Relaxed point defects in Fe3Ge2 (R-3m)

Each is one defect in a periodic cell, named by the atoms that it adds and removes. Nearby atoms may have rearranged, and its site needn't be the most stable one. Unless it was free, the lattice is the bulk crystal's, which may come from another functional.

One Fe vacancy (Fe47Ge32, net moment 1.9 μB), relaxed in r2SCAN:
79
Lattice="5.0088 -8.6754 0 -10.0175 0 0 20.035 -11.5672 -12.7023" pbc="T T T"
Ge 17.52 -18.79 -12.689
Ge 22.514 -18.788 -12.684
Ge 20.028 -14.455 -12.688
Ge 15.006 -14.441 -12.684
Fe 13.782 -18.063 -10.661
Fe 16.262 -18.064 -10.67
Fe 18.79 -18.062 -10.675
Fe 21.265 -18.063 -10.669
Fe 15.021 -15.917 -10.661
Fe 20.031 -15.916 -10.676
Fe 11.277 -13.727 -10.676
Fe 13.753 -13.723 -10.669
Fe 16.285 -13.727 -10.67
Fe 18.763 -13.725 -10.674
Fe 12.516 -11.58 -10.675
Fe 17.526 -11.577 -10.67
Ge 12.524 -15.906 -10.483
Ge 17.527 -15.903 -10.504
Ge 10.014 -11.565 -10.504
Ge 15.021 -11.564 -10.503
Ge 10.02 -14.46 -8.538
Ge 15.025 -14.461 -8.539
Ge 7.514 -10.119 -8.539
Ge 12.524 -10.122 -8.532
Fe 7.514 -14.446 -8.377
Fe 12.522 -14.448 -8.37
Fe 6.275 -12.298 -8.38
Fe 8.755 -12.297 -8.377
Fe 11.287 -12.302 -8.375
Fe 13.761 -12.3 -8.376
Fe 5.01 -10.105 -8.376
Fe 10.021 -10.101 -8.369
Fe 3.775 -7.962 -8.375
Fe 6.251 -7.958 -8.37
Fe 11.254 -7.966 -8.369
Fe 8.775 -7.958 -8.319
Ge 5.016 -11.572 -6.367
Ge 10.022 -11.564 -6.366
Ge 2.504 -7.235 -6.366
Ge 7.509 -13.011 -6.331
Ge 12.535 -13.046 -6.326
Ge 5.044 -8.671 -6.326
Ge 9.995 -8.663 -6.27
Ge 7.543 -7.247 -6.316
Fe 3.781 -12.296 -4.322
Fe 6.255 -12.287 -4.318
Fe 8.778 -12.28 -4.321
Fe 11.258 -12.289 -4.328
Fe 5.026 -10.14 -4.322
Fe 10.041 -10.142 -4.316
Fe 1.282 -7.963 -4.316
Fe 6.298 -7.969 -4.294
Fe 3.749 -7.943 -4.328
Fe 2.501 -5.8 -4.321
Fe 7.546 -5.808 -4.294
Ge 2.518 -10.129 -4.172
Ge 7.555 -10.081 -4.188
Ge -0.014 -5.84 -4.188
Ge 5.023 -5.792 -4.141
Ge -0.034 -8.656 -2.281
Ge 4.986 -8.665 -2.187
Ge -2.525 -4.323 -2.187
Ge 2.492 -4.331 -2.197
Fe -2.534 -8.653 -2.059
Fe -1.286 -6.492 -2.059
Fe 2.481 -8.651 -2.032
Fe -3.757 -6.506 -2.019
Fe 1.246 -6.512 -2.047
Fe 3.724 -6.502 -2.021
Fe -5.029 -4.311 -2.021
Fe -0.013 -4.315 -2.042
Fe -6.259 -2.161 -2.047
Fe -3.789 -2.161 -2.032
Fe -1.257 -2.166 -2.023
Fe 1.226 -2.169 -2.042
Ge -5.025 -5.774 -0.007
Ge -0.004 -5.78 -0.027
Ge -7.518 -1.444 -0.027
Ge -2.525 -1.434 -0.016

One Ge vacancy (Fe48Ge31, net moment 1.7 μB), relaxed in r2SCAN:
79
Lattice="5.0088 -8.6754 0 -10.0175 0 0 20.035 -11.5672 -12.7023" pbc="T T T"
Ge 17.483 -18.824 -12.673
Ge 22.587 -18.824 -12.673
Ge 15.026 -14.459 -12.666
Ge 20.035 -14.404 -12.673
Fe 18.81 -18.058 -10.671
Fe 21.261 -18.058 -10.671
Fe 15.026 -15.924 -10.662
Fe 20.035 -15.936 -10.671
Fe 13.758 -13.727 -10.662
Fe 16.295 -13.727 -10.662
Fe 13.797 -18.09 -10.644
Fe 16.256 -18.09 -10.644
Fe 11.267 -13.708 -10.644
Fe 18.786 -13.708 -10.644
Fe 12.496 -11.579 -10.644
Fe 17.556 -11.579 -10.644
Ge 12.521 -15.906 -10.525
Ge 17.532 -15.906 -10.525
Ge 15.026 -11.566 -10.525
Ge 10.018 -14.451 -8.558
Ge 7.52 -10.126 -8.558
Ge 12.515 -10.126 -8.558
Ge 15.026 -14.459 -8.525
Fe 8.758 -12.295 -8.458
Fe 11.277 -12.295 -8.458
Fe 10.018 -10.112 -8.458
Fe 7.511 -14.446 -8.377
Fe 12.524 -14.446 -8.377
Fe 6.271 -12.298 -8.377
Fe 13.764 -12.298 -8.377
Fe 5.009 -10.111 -8.384
Fe 3.766 -7.958 -8.384
Fe 6.252 -7.958 -8.384
Fe 8.778 -7.958 -8.377
Fe 11.257 -7.958 -8.377
Ge 5.009 -11.565 -6.372
Ge 10.018 -11.567 -6.392
Ge 2.506 -7.231 -6.372
Ge 7.511 -7.231 -6.372
Ge 7.528 -13.005 -6.338
Ge 12.507 -13.005 -6.338
Ge 5.009 -8.675 -6.347
Ge 10.018 -8.692 -6.338
Fe 3.771 -12.281 -4.319
Fe 6.247 -12.281 -4.319
Fe 8.779 -12.282 -4.325
Fe 11.256 -12.282 -4.325
Fe 5.009 -10.135 -4.338
Fe 10.018 -10.137 -4.325
Fe 1.267 -7.945 -4.319
Fe 3.745 -7.946 -4.338
Fe 6.272 -7.946 -4.338
Fe 8.751 -7.945 -4.319
Fe 2.505 -5.8 -4.319
Fe 7.513 -5.8 -4.319
Ge 2.503 -10.122 -4.156
Ge 7.515 -10.122 -4.156
Ge 5.009 -5.782 -4.156
Ge 0 -5.784 -4.147
Ge 0 -8.676 -2.185
Ge 5.009 -8.675 -2.223
Ge -2.505 -4.337 -2.185
Ge 2.505 -4.337 -2.185
Fe -2.501 -8.659 -2.039
Fe 2.501 -8.659 -2.039
Fe -3.741 -6.512 -2.039
Fe -1.266 -6.514 -2.009
Fe 1.266 -6.514 -2.009
Fe 3.741 -6.512 -2.039
Fe -5.009 -4.324 -2.007
Fe 0 -4.322 -2.009
Fe -6.249 -2.176 -2.007
Fe -3.768 -2.176 -2.007
Fe -1.239 -2.18 -2.039
Fe 1.239 -2.18 -2.039
Ge -5.009 -5.854 -0.006
Ge 0 -5.784 -0.012
Ge -7.574 -1.411 -0.006
Ge -2.443 -1.411 -0.006
